Relaxed surfaces of KTlZrF8 (C2/c)

Miller indices refer to the conventional cell with roughly a = 6.8 Å, b = 10.2 Å, c = 8.4 Å, beta = 99.4°. A slab's termination, or an adsorbate's site, needn't be the most stable one. Unless it was free, the lattice is the bulk crystal's, which may come from another functional.

A (100) slab (64 F, 8 K, 8 Tl and 8 Zr atoms), relaxed in r2SCAN:
88
Lattice="8.4085 0 0 0 10.274 0 0 0 28.216" pbc="T T F"
F 6.408 2.281 7.57
F 2.203 7.993 7.57
F 2.031 1.779 7.785
F 6.235 8.496 7.785
F 5.552 5.024 8.187
F 1.348 5.25 8.187
K 8.35 0.013 8.891
K 4.145 10.261 8.891
F 4.308 2.796 9.082
Tl 2.115 3.313 9.135
Tl 6.319 6.961 9.135
F 0.104 7.478 9.082
Zr 6.311 3.353 9.174
Zr 2.107 6.921 9.174
F 8.292 2.79 9.272
F 4.088 7.484 9.272
F 7.394 5.098 9.754
F 3.189 5.176 9.754
F 6.261 1.469 10.199
F 2.057 8.805 10.199
F 2.225 1.409 10.509
F 6.429 8.865 10.509
F 1.566 3.657 11.238
F 5.719 3.683 11.171
F 1.515 6.591 11.171
F 5.77 6.617 11.238
F 0.535 0.113 11.806
F 4.739 10.161 11.806
F 7.956 2.411 12.321
F 3.751 7.863 12.321
Zr 1.573 1.847 12.444
Tl 5.772 1.777 12.416
Zr 5.777 8.427 12.444
Tl 1.568 8.497 12.416
F 3.591 2.44 12.544
K 3.677 5.139 12.496
K 7.881 5.135 12.496
F 7.796 7.834 12.544
F 2.607 0.128 13.067
F 6.811 10.146 13.067
F 1.576 3.652 13.662
F 5.78 6.622 13.662
F 5.901 3.683 13.799
F 1.697 6.591 13.799
F 0.941 1.454 14.417
F 5.145 8.82 14.417
F 5.266 1.485 14.554
F 1.062 8.789 14.554
F 4.236 5.009 15.149
F 0.031 5.265 15.149
K 7.369 0.002 15.72
F 3.251 2.697 15.672
F 7.455 7.577 15.672
K 3.165 10.272 15.72
Zr 5.27 3.29 15.772
Tl 1.07 3.36 15.8
Tl 5.274 6.914 15.8
Zr 1.065 6.984 15.772
F 7.295 2.726 15.895
F 3.091 7.548 15.895
F 6.307 5.024 16.41
F 2.103 5.25 16.41
F 1.123 1.454 17.045
F 5.276 1.48 16.977
F 1.072 8.794 16.977
F 5.327 8.82 17.045
F 4.617 3.728 17.707
F 0.413 6.546 17.707
F 0.581 3.668 18.016
F 4.785 6.606 18.016
F 7.857 0.039 18.462
F 3.653 10.235 18.462
F 6.958 2.347 18.944
F 2.754 7.927 18.944
Zr 0.531 1.784 19.042
Zr 4.735 8.49 19.042
Tl 4.727 1.824 19.081
F 2.534 2.341 19.134
F 6.739 7.933 19.134
Tl 0.523 8.45 19.081
K 6.901 5.124 19.325
K 2.697 5.15 19.325
F 1.29 0.113 20.029
F 5.494 10.161 20.029
F 4.811 3.359 20.431
F 0.607 6.916 20.431
F 0.435 2.856 20.646
F 4.639 7.418 20.646

A (001) slab (64 F, 8 K, 8 Tl and 8 Zr atoms), relaxed in r2SCAN:
88
Lattice="6.735 0 0 0 10.274 0 0 0 32.1737" pbc="T T F"
F 3.193 1.74 7.929
F 3.33 9.041 7.937
K 0.957 10.144 7.859
F 0.337 7.61 7.97
F 0.098 5.145 8.668
F 5.68 1.779 9.164
F 2.434 3.795 9.547
F 2.355 6.542 9.604
Zr 3.644 2.128 9.766
Zr 0.323 7.003 9.822
Tl 3.696 8.3 9.818
F 5.822 8.831 9.832
F 1.53 1.552 9.989
Tl 0.288 3.433 9.959
F 5.047 6.499 10.051
F 4.826 3.775 10.215
F 1.51 8.778 10.156
F 3.892 0.253 10.431
F 0.747 5.291 11.052
F 3.281 2.449 11.836
K 3.328 5.177 11.95
F 0.01 7.556 11.901
F 6.623 2.644 12.007
F 3.398 7.84 12.017
K 0.05 10.231 11.959
F 2.734 10.146 12.823
F 5.884 4.946 12.899
F 1.695 3.687 13.718
F 5.192 1.488 13.771
F 1.861 6.64 13.786
F 5.132 8.847 13.783
Tl 3.021 1.808 13.997
Zr 6.386 3.28 14.018
Tl 6.42 6.937 13.996
Zr 3.069 8.439 14.011
F 0.863 1.457 14.183
F 1.03 8.87 14.243
F 4.249 6.634 14.251
F 4.318 3.661 14.365
F 0.121 5.024 15.109
F 3.473 10.166 15.13
F 6.212 2.702 16.005
F 2.758 7.856 16.008
K 2.701 5.15 16.096
K 6.098 10.262 16.078
F 2.587 2.435 16.169
F 6.041 7.555 16.166
F 5.325 5.245 17.044
F 1.943 0.113 17.065
F 4.481 1.476 17.808
F 1.034 6.541 17.931
F 4.55 8.777 17.923
F 1.201 3.68 17.99
Zr 2.413 1.857 18.156
Tl 5.778 3.329 18.176
Zr 5.729 6.972 18.163
Tl 2.379 8.474 18.178
F 3.607 3.649 18.402
F 3.667 6.564 18.39
F 0.202 8.771 18.388
F 0.369 1.45 18.456
F 2.915 0.191 19.275
F 6.065 5.265 19.351
F 2.175 2.493 20.167
K 2.014 5.18 20.215
F 5.4 7.571 20.156
K 5.47 10.234 20.224
F 5.517 2.688 20.338
F 2.054 7.855 20.273
F 1.317 10.12 21.122
F 4.907 4.884 21.743
F 3.972 1.362 21.958
F 0.554 6.633 22.018
F 3.752 8.912 22.122
Tl 1.776 1.704 22.214
F 0.533 3.585 22.184
F 2.977 6.58 22.341
Zr 5.155 3.009 22.408
Tl 5.103 7.111 22.355
Zr 1.741 8.409 22.352
F 6.365 1.342 22.627
F 6.443 8.869 22.569
F 3.119 3.358 23.009
F 1.965 10.267 23.505
F 5.606 3.397 24.245
F 5.469 6.37 24.237
F 1.727 7.801 24.203
K 1.107 5.267 24.315

A (130) slab (64 F, 8 K, 8 Tl and 8 Zr atoms), relaxed in r2SCAN:
88
Lattice="8.4085 0 0 1.5664 11.2247 0 0 0 27.3993" pbc="T T F"
F 3.28 2.753 7.843
F 7.707 2.531 7.872
F 7.277 5.671 7.914
F 7.266 9.012 7.933
F 2.874 5.427 7.993
F 3.335 9.315 8.172
F 9.271 7.353 8.47
F 5.255 7.182 8.563
Zr 7.283 7.402 9.049
K 5.578 11.02 9.01
K 8.386 0.018 9.052
Tl 3.066 7.472 9.064
Tl 6.919 3.823 9.228
Zr 2.713 3.86 9.323
F 0.735 4.276 9.582
F 4.726 4.078 9.695
F 1.993 1.902 9.837
F 6.173 1.754 9.915
F 6.743 5.719 10.328
F 6.333 8.812 10.314
F 2.721 5.785 10.386
F 2.036 8.94 10.563
F 8.34 7.587 10.832
F 3.736 10.722 11.017
F 7.923 10.79 10.979
F 4.169 7.859 11.07
F 2.769 3.561 11.434
F 4.262 1.205 11.506
F 7.046 3.401 11.493
F 8.313 1.124 11.568
Zr 6.299 1.486 12.02
Tl 2.116 1.526 12.119
K 8.958 5.299 12.18
K 4.757 5.35 12.183
Zr 3.134 9.136 12.311
Tl 7.356 9.094 12.284
F 6.783 7.066 12.934
F 2.552 7.166 12.855
F 5.156 9.374 12.854
F 9.526 9.418 12.864
F 5.261 2.849 13.214
F 7.295 11.146 13.313
F 3.113 11.036 13.362
F 1.091 2.94 13.514
F 7.317 1.762 13.886
F 6.862 4.89 14.037
F 2.68 4.781 14.086
F 3.148 1.853 14.185
F 8.858 6.508 14.535
F 4.819 6.553 14.545
F 7.423 8.76 14.544
F 3.192 8.861 14.466
Tl 2.619 6.832 15.115
Zr 6.841 6.791 15.088
K 5.218 10.576 15.217
K 9.426 10.628 15.219
Tl 6.293 3.175 15.28
Zr 2.11 3.216 15.379
F 8.504 3.578 15.832
F 1.363 1.301 15.906
F 4.147 3.497 15.893
F 5.64 1.14 15.965
F 5.806 8.067 16.329
F 2.052 5.137 16.42
F 6.239 5.205 16.382
F 1.635 8.34 16.567
F 7.939 6.987 16.836
F 7.254 10.142 17.013
F 3.642 7.114 17.085
F 3.232 10.208 17.071
F 2.236 2.948 17.485
F 6.416 2.8 17.562
F 3.683 0.624 17.705
F 7.673 0.426 17.817
Zr 5.696 0.842 18.076
Tl 1.489 0.879 18.171
K 8.431 4.684 18.348
Tl 6.909 8.455 18.336
K 4.397 4.906 18.389
Zr 2.692 8.524 18.35
F 4.72 8.745 18.836
F 9.112 8.574 18.929
F 6.64 6.612 19.227
F 7.101 10.499 19.407
F 0.702 2.171 19.527
F 2.708 6.915 19.467
F 2.698 10.256 19.485
F 5.128 1.949 19.556

A (110) slab (64 F, 8 K, 8 Tl and 8 Zr atoms), relaxed in r2SCAN:
88
Lattice="8.4085 0 0 1.0443 12.2403 0 0 0 26.7294" pbc="T T F"
F 1.94 3.492 7.741
F 6.687 9.532 7.818
F 3.075 9.844 7.836
K 4.971 11.684 7.843
F 6.714 3.588 7.91
K 8.674 5.538 7.863
F 4.352 2.401 9.056
F 8.824 8.494 9.068
F 4.856 8.36 9.406
F 6.206 0.682 9.471
F 8.301 2.204 9.451
F 6.971 6.781 9.496
Tl 2.157 2.769 9.639
Zr 6.343 2.772 9.65
F 2.5 6.655 9.596
Tl 2.646 8.935 9.614
Zr 6.857 8.858 9.646
F 2.323 0.504 9.677
F 5.39 4.621 9.971
F 5.878 10.713 10.012
F 1.647 10.933 10.127
F 1.055 4.721 10.163
F 7.912 9.962 11.04
F 7.331 3.859 11.145
F 3.189 4.122 11.149
F 3.705 10.233 11.208
F 5.633 1.978 11.515
Zr 2.103 5.883 11.542
F 2.061 8.074 11.516
Tl 6.855 11.98 11.55
F 1.624 1.915 11.561
Tl 6.301 5.839 11.558
F 6.292 8.06 11.557
Zr 2.638 11.985 11.574
F 7.962 0.324 11.789
F 4.109 6.387 11.837
F 8.495 6.42 11.807
F 3.603 0.196 11.998
F 1.477 4.474 12.981
F 1.956 10.586 12.992
F 6.327 10.536 13.136
F 5.695 4.427 13.186
K 4.217 8.626 13.342
K 3.669 2.501 13.388
K 7.891 2.499 13.373
K 8.404 8.628 13.356
F 2.191 6.7 13.543
F 1.559 0.591 13.594
F 5.931 0.541 13.737
F 6.41 6.653 13.748
F 4.284 10.931 14.732
F 3.777 4.74 14.892
F 7.799 4.707 14.923
F 8.332 10.803 14.94
F 1.595 3.067 15.173
F 5.826 3.053 15.213
Zr 5.783 5.244 15.187
Tl 1.586 5.288 15.171
F 2.253 9.149 15.214
F 6.263 9.212 15.169
Tl 2.076 11.388 15.179
Zr 6.293 11.382 15.155
F 4.181 0.894 15.521
F 4.697 7.006 15.58
F 8.964 7.268 15.585
F 8.383 1.166 15.69
F 6.239 0.194 16.602
F 6.832 6.406 16.566
F 2.008 0.414 16.718
F 2.496 6.506 16.758
Tl 5.241 2.192 17.115
Zr 1.03 2.269 17.083
F 5.386 4.472 17.134
Zr 1.543 8.355 17.08
Tl 5.729 8.358 17.09
F 5.563 10.623 17.052
F 0.916 4.346 17.234
F 3.03 2.767 17.323
F 7.993 8.923 17.279
F 1.68 10.446 17.258
F 7.47 2.633 17.661
F 3.535 8.726 17.673
F 1.172 7.539 18.819
F 4.812 1.283 18.893
F 1.2 1.595 18.911
K 7.621 5.589 18.866
K 3.959 11.683 18.886
F 5.947 7.635 18.989
